Relaxed structures from a DFT study of Pt on Si's site at the perfect 60° dislocation in Si (Fd-3m)

They can include metastable forms and reference structures, such as a clean host or a free molecule. Learned potentials proposed many of the starting structures, and made any amorphous part.

The defect in the dipole's cell (PtSi575), relaxed in r2SCAN:
576
Lattice="18.2425 -18.9558 -1.0481 21.6862 18.9558 0.6063 0 0 15.3992" pbc="T T T"
Si 17.633 -2.756 -0.056
Si 23.832 -0.389 -0.146
Si 25.967 0.466 -0.133
Si 19.81 -16.202 0.003
Si 15.476 -15.434 0.049
Si 22.098 -15.403 0.017
Si 15.483 -3.591 0.006
Si 22.113 -3.553 -0.023
Si 24.322 -2.728 0.002
Si 15.633 -13.081 0.12
Si 22.269 -13.034 0.066
Si 17.84 -12.25 0.079
Si 24.545 -12.271 0.11
Si 17.89 -9.89 0.099
Si 24.593 -9.875 0.11
Si 20.101 -9.083 0.079
Si 13.506 -6.823 0.136
Si 20.052 -6.719 0.051
Si 26.845 -6.646 0.13
Si 15.647 -5.943 0.082
Si 22.263 -5.92 0.054
Si 11.301 -3.174 0.138
Si 13.55 -9.14 0.161
Si 26.85 -9.074 0.172
Si 29.098 -5.757 0.196
Si 29.099 -3.302 0.155
Si 11.352 -9.865 0.322
Si 31.537 -2.635 0.35
Si 10.894 -0.926 0.329
Si 9.131 -6.136 0.47
Si 38.787 -0.426 0.51
Si 32.209 -0.323 0.456
Si 34.488 0.397 0.516
Si 6.915 -6.77 0.586
Si 9.146 -3.852 0.58
Si 4.99 -2.747 0.748
Si 34.944 2.732 0.704
Si 30.839 3.862 0.795
Si 33.048 6.788 0.847
Si 5.432 -0.411 0.962
Si 7.708 0.31 1.034
Si 1.139 0.409 0.969
Si 30.844 6.148 0.964
Si 8.397 2.62 1.13
Si 28.601 9.884 1.113
Si 29.01 1.059 1.251
Si 10.843 3.289 1.343
Si 10.843 5.743 1.299
Si 26.459 6.825 1.308
Si 13.09 9.059 1.321
Si 26.41 9.141 1.299
Si 24.307 13.059 1.345
Si 28.67 3.367 1.377
Si 17.686 5.912 1.442
Si 24.321 5.936 1.4
Si 13.097 6.633 1.365
Si 19.898 6.707 1.44
Si 19.843 9.071 1.404
Si 15.347 9.86 1.378
Si 22.054 9.874 1.377
Si 22.099 12.234 1.392
Si 15.392 12.254 1.375
Si 17.666 13.019 1.413
Si 24.459 15.413 1.412
Si 15.634 2.727 1.506
Si 17.845 3.547 1.533
Si 17.83 15.388 1.461
Si 20.116 16.186 1.471
Si 22.401 2.766 1.601
Si 24.578 3.598 1.587
Si 13.979 -0.455 1.678
Si 20.555 -0.402 1.748
Si 16.118 0.39 1.673
Si 27.203 -0.257 1.811
Si 22.734 0.416 1.773
Si 18.741 -15.4 1.94
Si 18.764 -3.562 1.885
Si 14.38 -2.804 1.926
Si 20.949 -2.752 1.88
Si 16.498 -16.236 1.964
Si 18.924 -13.039 1.994
Si 21.164 -12.237 1.992
Si 21.22 -9.868 2.003
Si 16.796 -9.095 2.03
Si 23.459 -9.076 2.024
Si 16.741 -6.741 2.008
Si 23.425 -6.693 1.99
Si 18.926 -5.923 1.968
Si 25.661 -5.872 2.031
Si 12.368 -3.902 2.042
Si 25.557 -3.481 1.956
Si 27.8 -2.582 2.015
Si 14.575 -12.257 2.053
Si 14.612 -9.921 2.084
Si 27.975 -9.922 2.115
Si 30.229 -6.62 2.144
Si 12.44 -6.183 2.114
Si 32.519 -5.881 2.247
Si 10.245 -9.15 2.283
Si 32.636 -3.494 2.283
Si 34.983 -2.76 2.345
Si 31.151 0.726 2.269
Si 10.235 -6.853 2.354
Si 35.483 -0.426 2.439
Si 5.867 -5.964 2.541
Si 8.126 -2.951 2.541
Si 37.756 0.381 2.452
Si 5.939 -3.638 2.641
Si 33.959 3.628 2.642
Si 31.765 2.942 2.671
Si 10.846 -0.897 2.775
Si 34.055 5.954 2.751
Si 2.187 -0.402 2.893
Si 4.475 0.404 2.931
Si 29.73 6.868 2.918
Si 8.567 -0.669 2.955
Si 4.947 2.742 2.989
Si 29.705 9.161 3.004
Si 7.296 3.464 3.058
Si 7.418 5.856 3.092
Si 27.632 5.906 3.099
Si 9.709 6.598 3.2
Si 11.964 9.901 3.227
Si 25.321 9.919 3.222
Si 12.153 2.624 3.325
Si 14.291 5.876 3.312
Si 23.207 6.72 3.323
Si 16.486 9.07 3.313
Si 23.145 9.074 3.294
Si 18.726 9.857 3.328
Si 18.776 12.225 3.334
Si 25.351 12.249 3.256
Si 21.017 13.025 3.328
Si 14.403 3.494 3.393
Si 21.021 5.914 3.371
Si 16.527 6.69 3.352
Si 21.19 15.386 3.384
Si 23.434 16.215 3.366
Si 12.69 0.305 3.505
Si 19.015 2.748 3.478
Si 25.823 2.886 3.525
Si 21.203 3.556 3.473
Si 17.228 -0.423 3.64
Si 19.392 0.4 3.642
Pt 28.043 3.653 3.602
Si 23.95 -0.37 3.717
Si 26.118 0.527 3.744
Si 22.121 -3.544 3.824
Si 17.637 -2.768 3.8
Si 19.81 -16.199 3.852
Si 15.432 -15.432 3.897
Si 22.096 -15.396 3.865
Si 22.268 -13.03 3.915
Si 17.834 -12.253 3.927
Si 17.887 -9.891 3.948
Si 20.1 -9.083 3.926
Si 20.053 -6.716 3.897
Si 15.638 -5.96 3.937
Si 22.268 -5.915 3.901
Si 15.489 -3.604 3.851
Si 11.221 -3 3.852
Si 24.339 -2.726 3.853
Si 15.621 -13.078 3.96
Si 24.543 -12.267 3.957
Si 24.592 -9.874 3.957
Si 13.531 -9.191 4.04
Si 26.848 -9.076 4.019
Si 13.508 -6.878 4.041
Si 26.839 -6.651 3.977
Si 29.089 -5.762 4.04
Si 29.079 -3.31 3.994
Si 11.321 -9.916 4.176
Si 31.499 -2.639 4.189
Si 32.03 -0.298 4.209
Si 9.136 -6.101 4.308
Si 34.377 0.414 4.326
Si 6.922 -6.764 4.432
Si 9.136 -3.802 4.404
Si 38.799 -0.432 4.36
Si 30.503 3.791 4.482
Si 5.016 -2.749 4.614
Si 34.877 2.744 4.551
Si 32.987 6.728 4.708
Si 1.128 0.415 4.81
Si 30.767 6.071 4.813
Si 5.534 -0.424 4.853
Si 7.878 0.289 4.972
Si 8.432 2.625 4.992
Si 26.479 6.739 5.033
Si 28.604 9.882 4.96
Si 26.425 9.082 5.086
Si 10.859 3.297 5.202
Si 10.849 5.748 5.153
Si 24.319 5.92 5.237
Si 13.101 6.635 5.216
Si 13.091 9.061 5.171
Si 15.347 9.859 5.229
Si 22.056 9.872 5.225
Si 22.102 12.233 5.243
Si 15.393 12.252 5.226
Si 24.313 13.056 5.202
Si 24.498 3.567 5.347
Si 17.682 5.907 5.291
Si 19.897 6.703 5.289
Si 19.843 9.068 5.254
Si 17.667 13.014 5.261
Si 17.833 15.38 5.308
Si 24.475 15.412 5.275
Si 20.116 16.182 5.318
Si 15.622 2.725 5.351
Si 22.34 2.745 5.404
Si 17.84 3.539 5.378
Si 13.847 -0.503 5.499
Si 16.014 0.376 5.506
Si 20.557 -0.416 5.577
Si 22.722 0.402 5.58
Si 18.763 -3.574 5.737
Si 20.946 -2.763 5.728
Si 27.227 -0.346 5.739
Si 28.623 2.748 5.657
Si 16.485 -16.234 5.797
Si 18.733 -15.404 5.785
Si 18.918 -13.044 5.842
Si 21.16 -12.243 5.842
Si 23.413 -6.709 5.84
Si 18.928 -5.933 5.818
Si 12.292 -3.74 5.805
Si 25.535 -3.518 5.811
Si 14.379 -2.813 5.762
Si 14.573 -12.282 5.904
Si 14.617 -9.955 5.941
Si 21.213 -9.875 5.853
Si 16.792 -9.101 5.878
Si 23.452 -9.088 5.874
Si 16.744 -6.745 5.858
Si 12.385 -6.067 5.93
Si 25.648 -5.898 5.884
Si 27.781 -2.659 5.881
Si 27.975 -9.917 5.965
Si 30.228 -6.612 5.992
Si 10.235 -9.152 6.129
Si 32.517 -5.869 6.091
Si 32.637 -3.476 6.121
Si 10.219 -6.848 6.194
Si 34.984 -2.756 6.184
Si 35.45 -0.417 6.24
Si 31.36 0.642 6.236
Si 37.74 0.383 6.278
Si 5.885 -5.963 6.394
Si 8.188 -2.952 6.413
Si 5.984 -3.631 6.503
Si 31.555 2.974 6.474
Si 33.816 3.64 6.455
Si 29.106 0.705 6.624
Si 34.045 5.951 6.604
Si 2.164 -0.396 6.721
Si 4.435 0.416 6.74
Si 4.947 2.747 6.829
Si 29.703 6.831 6.786
Si 8.77 -0.727 6.912
Si 7.297 3.48 6.898
Si 7.418 5.866 6.937
Si 29.699 9.134 6.852
Si 27.503 6.145 7.025
Si 9.709 6.605 7.048
Si 25.349 9.867 7.048
Si 23.154 9.073 7.138
Si 11.964 9.907 7.076
Si 25.375 12.216 7.091
Si 12.157 2.593 7.184
Si 14.4 3.483 7.245
Si 14.288 5.869 7.164
Si 21.031 5.909 7.216
Si 16.523 6.685 7.201
Si 23.218 6.721 7.164
Si 16.484 9.066 7.162
Si 18.723 9.855 7.176
Si 18.772 12.223 7.184
Si 21.012 13.022 7.175
Si 21.182 15.383 7.231
Si 23.418 16.221 7.205
Si 19.013 2.746 7.324
Si 25.535 2.765 7.312
Si 21.203 3.549 7.315
Si 27.54 3.878 7.324
Si 12.756 0.278 7.427
Si 17.224 -0.419 7.455
Si 19.402 0.398 7.47
Si 17.629 -2.763 7.642
Si 23.815 -0.416 7.555
Si 25.955 0.42 7.575
Si 19.811 -16.203 7.696
Si 15.404 -15.432 7.717
Si 22.1 -15.403 7.713
Si 20.044 -6.727 7.75
Si 15.479 -3.599 7.705
Si 22.102 -3.567 7.676
Si 24.311 -2.751 7.704
Si 15.618 -13.085 7.813
Si 22.27 -13.035 7.764
Si 17.829 -12.256 7.774
Si 24.545 -12.272 7.809
Si 17.882 -9.896 7.796
Si 24.592 -9.877 7.809
Si 20.094 -9.091 7.777
Si 13.497 -6.835 7.836
Si 26.841 -6.652 7.83
Si 15.639 -5.953 7.781
Si 22.256 -5.932 7.753
Si 11.299 -3.179 7.838
Si 13.533 -9.155 7.862
Si 26.849 -9.077 7.871
Si 29.095 -5.761 7.898
Si 29.09 -3.308 7.858
Si 11.333 -9.886 8.027
Si 31.536 -2.63 8.048
Si 10.893 -0.93 8.027
Si 9.129 -6.145 8.17
Si 38.785 -0.427 8.204
Si 32.239 -0.322 8.156
Si 34.499 0.4 8.212
Si 6.915 -6.789 8.288
Si 9.145 -3.859 8.279
Si 4.991 -2.749 8.445
Si 34.836 2.751 8.35
Si 30.746 3.829 8.56
Si 33.009 6.764 8.559
Si 5.433 -0.412 8.661
Si 7.709 0.31 8.733
Si 1.137 0.409 8.665
Si 30.795 6.116 8.679
Si 8.4 2.62 8.83
Si 28.598 9.86 8.818
Si 29.044 0.865 9.011
Si 10.846 3.29 9.044
Si 10.844 5.744 8.998
Si 26.441 6.809 9.006
Si 13.09 9.061 9.02
Si 26.4 9.127 8.992
Si 24.31 13.052 9.025
Si 17.686 5.911 9.137
Si 24.299 5.93 9.099
Si 13.099 6.634 9.065
Si 19.899 6.706 9.132
Si 19.845 9.069 9.098
Si 15.347 9.861 9.077
Si 22.057 9.872 9.069
Si 22.101 12.231 9.087
Si 15.391 12.257 9.073
Si 17.666 13.02 9.11
Si 24.461 15.407 9.102
Si 15.633 2.726 9.203
Si 28.641 3.124 9.171
Si 17.843 3.546 9.227
Si 24.451 3.577 9.226
Si 17.83 15.389 9.157
Si 20.116 16.185 9.168
Si 22.305 2.742 9.273
Si 13.979 -0.457 9.376
Si 20.538 -0.416 9.447
Si 16.118 0.388 9.371
Si 27.156 -0.319 9.541
Si 22.714 0.4 9.468
Si 16.474 -16.234 9.624
Si 18.725 -15.402 9.619
Si 18.756 -3.57 9.584
Si 14.379 -2.808 9.624
Si 20.94 -2.764 9.58
Si 18.92 -13.043 9.687
Si 21.161 -12.242 9.688
Si 21.214 -9.874 9.701
Si 16.793 -9.099 9.728
Si 23.453 -9.086 9.723
Si 16.737 -6.745 9.707
Si 23.416 -6.707 9.69
Si 18.921 -5.93 9.667
Si 25.65 -5.893 9.733
Si 12.366 -3.906 9.741
Si 25.537 -3.511 9.661
Si 27.777 -2.627 9.728
Si 14.57 -12.262 9.75
Si 14.609 -9.925 9.782
Si 27.975 -9.922 9.816
Si 30.23 -6.62 9.845
Si 12.436 -6.188 9.814
Si 32.519 -5.878 9.946
Si 10.236 -9.162 9.99
Si 32.638 -3.489 9.982
Si 34.985 -2.758 10.041
Si 31.2 0.692 10.003
Si 10.231 -6.862 10.056
Si 35.491 -0.425 10.137
Si 37.759 0.379 10.148
Si 5.867 -5.964 10.237
Si 8.127 -2.951 10.239
Si 5.94 -3.637 10.338
Si 33.946 3.617 10.347
Si 31.748 2.937 10.416
Si 10.847 -0.895 10.473
Si 34.05 5.946 10.452
Si 2.186 -0.404 10.588
Si 4.473 0.405 10.628
Si 8.568 -0.669 10.654
Si 4.946 2.742 10.686
Si 29.713 6.83 10.654
Si 29.697 9.132 10.716
Si 7.296 3.465 10.756
Si 7.418 5.856 10.791
Si 27.548 6.051 10.921
Si 9.709 6.598 10.9
Si 11.964 9.901 10.927
Si 25.309 9.94 10.907
Si 25.346 12.263 10.944
Si 12.158 2.626 11.026
Si 14.293 5.877 11.011
Si 23.195 6.726 11.023
Si 16.488 9.071 11.011
Si 23.14 9.08 10.992
Si 18.729 9.856 11.025
Si 18.777 12.226 11.031
Si 21.019 13.025 11.024
Si 14.409 3.495 11.095
Si 21.011 5.916 11.069
Si 16.53 6.69 11.051
Si 21.191 15.386 11.081
Si 23.436 16.211 11.058
Si 12.692 0.306 11.204
Si 18.999 2.748 11.181
Si 25.552 2.793 11.171
Si 21.179 3.559 11.177
Si 27.631 3.73 11.151
Si 17.225 -0.423 11.34
Si 19.388 0.401 11.342
Si 23.917 -0.393 11.424
Si 19.798 -16.2 11.538
Si 22.109 -3.556 11.526
Si 17.637 -2.766 11.5
Si 26.078 0.486 11.457
Si 15.467 -15.433 11.579
Si 22.088 -15.397 11.558
Si 22.265 -13.031 11.612
Si 17.839 -12.253 11.622
Si 17.888 -9.891 11.646
Si 20.1 -9.086 11.625
Si 20.05 -6.72 11.597
Si 15.642 -5.955 11.637
Si 22.263 -5.923 11.602
Si 15.491 -3.6 11.551
Si 11.224 -2.996 11.551
Si 24.324 -2.741 11.556
Si 15.63 -13.078 11.653
Si 24.541 -12.269 11.656
Si 24.59 -9.876 11.657
Si 13.546 -9.179 11.741
Si 26.847 -9.078 11.721
Si 13.514 -6.869 11.741
Si 26.838 -6.653 11.68
Si 29.09 -5.765 11.744
Si 29.079 -3.315 11.702
Si 11.34 -9.901 11.881
Si 31.504 -2.644 11.895
Si 32.059 -0.31 11.945
Si 9.139 -6.093 12.008
Si 34.401 0.408 12.035
Si 6.925 -6.752 12.131
Si 9.138 -3.795 12.104
Si 38.799 -0.431 12.059
Si 34.93 2.732 12.231
Si 5.015 -2.746 12.31
Si 30.801 3.792 12.422
Si 33.018 6.747 12.415
Si 1.128 0.412 12.508
Si 30.805 6.09 12.537
Si 5.532 -0.421 12.551
Si 7.878 0.29 12.671
Si 8.431 2.626 12.691
Si 28.602 9.896 12.664
Si 26.418 6.88 12.793
Si 26.393 9.185 12.81
Si 10.86 3.298 12.902
Si 10.85 5.748 12.853
Si 24.3 5.946 12.945
Si 13.103 6.635 12.916
Si 13.092 9.06 12.871
Si 15.349 9.86 12.928
Si 22.055 9.875 12.927
Si 22.1 12.236 12.943
Si 15.395 12.253 12.924
Si 24.31 13.061 12.9
Si 17.683 5.908 12.993
Si 19.896 6.705 12.993
Si 19.843 9.07 12.955
Si 17.67 13.016 12.96
Si 17.834 15.383 13.006
Si 24.473 15.416 12.973
Si 20.117 16.183 13.016
Si 15.628 2.728 13.058
Si 22.31 2.758 13.119
Si 28.731 3.021 13.073
Si 17.848 3.542 13.092
Si 24.455 3.592 13.081
Si 13.848 -0.499 13.2
Si 16.016 0.379 13.208
Si 20.553 -0.411 13.28
Si 22.713 0.414 13.288
Si 18.765 -3.569 13.438
Si 20.947 -2.759 13.43
Si 27.254 -0.3 13.446
Si 16.501 -16.235 13.495
Si 18.744 -15.405 13.482
Si 18.921 -13.043 13.541
Si 21.162 -12.241 13.542
Si 23.418 -6.702 13.541
Si 18.933 -5.927 13.518
Si 12.296 -3.732 13.505
Si 25.546 -3.5 13.512
Si 14.383 -2.807 13.463
Si 14.603 -12.27 13.604
Si 14.634 -9.945 13.642
Si 21.216 -9.872 13.553
Si 16.805 -9.092 13.579
Si 23.455 -9.083 13.574
Si 16.75 -6.738 13.558
Si 12.391 -6.057 13.63
Si 25.654 -5.885 13.584
Si 27.794 -2.625 13.583
Si 27.975 -9.918 13.665
Si 30.23 -6.616 13.694
Si 10.247 -9.135 13.827
Si 32.52 -5.875 13.792
Si 32.64 -3.484 13.825
Si 10.226 -6.834 13.894
Si 34.986 -2.758 13.886
Si 31.35 0.67 13.948
Si 35.459 -0.421 13.953
Si 37.747 0.383 13.983
Si 5.883 -5.95 14.092
Si 8.188 -2.947 14.113
Si 5.983 -3.622 14.202
Si 29.076 0.944 14.182
Si 34.024 3.63 14.199
Si 31.845 2.949 14.263
Si 34.087 5.956 14.303
Si 2.163 -0.396 14.423
Si 4.433 0.416 14.44
Si 4.938 2.748 14.527
Si 29.717 6.861 14.489
Si 8.77 -0.723 14.611
Si 7.292 3.479 14.596
Si 7.416 5.866 14.636
Si 29.709 9.159 14.553
Si 27.5 6.221 14.713
Si 9.708 6.604 14.748
Si 27.582 3.95 14.848
Si 23.149 9.083 14.846
Si 11.965 9.905 14.776
Si 25.332 9.911 14.778
Si 25.366 12.248 14.806
Si 12.157 2.595 14.884
Si 14.401 3.485 14.947
Si 14.289 5.87 14.864
Si 21.028 5.915 14.924
Si 16.524 6.686 14.903
Si 23.211 6.73 14.879
Si 16.485 9.067 14.862
Si 18.723 9.856 14.878
Si 18.773 12.225 14.885
Si 21.012 13.024 14.877
Si 21.181 15.385 14.932
Si 23.419 16.22 14.908
Si 19.032 2.754 15.043
Si 25.587 2.821 15.011
Si 12.757 0.281 15.128
Si 21.227 3.559 15.052
Si 17.228 -0.413 15.158
Si 19.406 0.404 15.176
